Relaxed crystal structures

Zn4In (Cmcm), relaxed in r2SCAN:
{"group": "Cmcm", "cell": {"a": 3.013, "b": 14.196, "c": 7.868}, "sites": [["Zn", "4a", 0, 0, 0], ["Zn", "4c", 0, 0.4282, 0.25], ["Zn", "8f", 0, 0.1866, 0.5716], ["In", "4c", 0, 0.63, 0.25]]}

PtZn (P4/mmm), relaxed in r2SCAN:
{"group": "P4/mmm", "cell": {"a": 2.855, "c": 3.471}, "sites": [["Zn", "1a", 0, 0, 0], ["Pt", "1d", 0.5, 0.5, 0.5]]}

PtZn (P4/mmm), relaxed in PBEsol:
{"group": "P4/mmm", "cell": {"a": 2.837, "c": 3.468}, "sites": [["Zn", "1a", 0, 0, 0], ["Pt", "1d", 0.5, 0.5, 0.5]]}

Pt2Zn (P-3m1), relaxed in r2SCAN:
{"group": "P-3m1", "cell": {"a": 2.79, "c": 6.531}, "sites": [["Zn", "1a", 0, 0, 0], ["Pt", "2d", "1/3", "2/3", 0.3142]]}

Pt3Zn (R-3m), relaxed in r2SCAN:
{"group": "R-3m", "cell": {"a": 2.78, "c": 26.559}, "sites": [["Zn", "3a", 0, 0, 0], ["Pt", "3b", 0, 0, 0.5], ["Pt", "6c", 0, 0, 0.2558]]}

Pt2Zn (P2/m), relaxed in r2SCAN:
{"group": "P2/m", "cell": {"a": 4.655, "b": 2.799, "c": 13.487, "beta": 94.62}, "sites": [["Zn", "2m", 0.8253, 0, 0.0786], ["Pt", "2n", 0.3324, 0.5, 0.0836], ["Zn", "2m", 0.4612, 0, 0.2506], ["Pt", "2n", 0.9553, 0.5, 0.2379], ["Pt", "2m", 0.1616, 0, 0.4106], ["Pt", "2n", 0.6625, 0.5, 0.4114]]}

Pt2Zn (P2/m), relaxed in r2SCAN:
{"group": "P2/m", "cell": {"a": 4.649, "b": 2.811, "c": 20.157, "beta": 94.18}, "sites": [["Zn", "2m", 0.8196, 0, 0.0554], ["Pt", "2n", 0.3177, 0.5, 0.0538], ["Zn", "2m", 0.4638, 0, 0.1625], ["Pt", "2n", 0.969, 0.5, 0.164], ["Zn", "2m", 0.1021, 0, 0.2752], ["Pt", "2n", 0.6, 0.5, 0.2688], ["Pt", "2m", 0.7951, 0, 0.3847], ["Pt", "2n", 0.2942, 0.5, 0.3813], ["Pt", "1g", 0.5, 0, 0.5], ["Pt", "1f", 0, 0.5, 0.5]]}

RuPt2 (P-3m1), relaxed in r2SCAN:
{"group": "P-3m1", "cell": {"a": 2.749, "c": 6.734}, "sites": [["Ru", "1a", 0, 0, 0], ["Pt", "2d", "1/3", "2/3", 0.3239]]}

Pt2Zn (Pmma), relaxed in r2SCAN:
{"group": "Pmma", "cell": {"a": 40.383, "b": 2.804, "c": 4.642}, "sites": [["Zn", "4i", 0.0277, 0, 0.8022], ["Pt", "4j", 0.0268, 0.5, 0.3006], ["Zn", "4i", 0.0809, 0, 0.4132], ["Pt", "4j", 0.0819, 0.5, 0.9181], ["Zn", "4i", 0.1374, 0, 0.0128], ["Pt", "4j", 0.1339, 0.5, 0.5117], ["Pt", "4i", 0.1914, 0, 0.6751], ["Pt", "4j", 0.1906, 0.5, 0.1754], ["Pt", "2e", 0.25, 0, 0.3065], ["Pt", "2f", 0.25, 0.5, 0.806]]}

Pt2Zn (P2/m), relaxed in r2SCAN:
{"group": "P2/m", "cell": {"a": 4.641, "b": 2.818, "c": 26.903, "beta": 95.49}, "sites": [["Zn", "2m", 0.2197, 0, 0.0406], ["Pt", "2n", 0.7194, 0.5, 0.041], ["Zn", "2m", 0.6608, 0, 0.123], ["Pt", "2n", 0.1612, 0.5, 0.1222], ["Zn", "2m", 0.0966, 0, 0.2037], ["Pt", "2n", 0.593, 0.5, 0.2046], ["Zn", "2m", 0.5412, 0, 0.288], ["Pt", "2n", 1.0394, 0.5, 0.2835], ["Pt", "2m", 0.9264, 0, 0.37], ["Pt", "2n", 0.4255, 0.5, 0.3681], ["Pt", "2m", 0.3069, 0, 0.4575], ["Pt", "2n", 0.8057, 0.5, 0.4557]]}

Pt2Zn (Pmma), relaxed in PBEsol:
{"group": "Pmma", "cell": {"a": 40.14, "b": 2.789, "c": 4.622}, "sites": [["Zn", "4i", 0.0278, 0, 0.8028], ["Pt", "4j", 0.0268, 0.5, 0.301], ["Zn", "4i", 0.081, 0, 0.4168], ["Pt", "4j", 0.0821, 0.5, 0.9212], ["Zn", "4i", 0.1375, 0, 0.0173], ["Pt", "4j", 0.1343, 0.5, 0.5153], ["Pt", "4i", 0.1916, 0, 0.6798], ["Pt", "4j", 0.191, 0.5, 0.1798], ["Pt", "2e", 0.25, 0, 0.326], ["Pt", "2f", 0.25, 0.5, 0.8251]]}

Pt2Zn (Pnma), relaxed in r2SCAN:
{"group": "Pnma", "cell": {"a": 5.484, "b": 3.952, "c": 8.093}, "sites": [["Pt", "4c", 0.095, 0.25, 0.2354], ["Pt", "4c", 0.1374, 0.25, 0.578], ["Zn", "4c", 0.1445, 0.25, 0.9084]]}
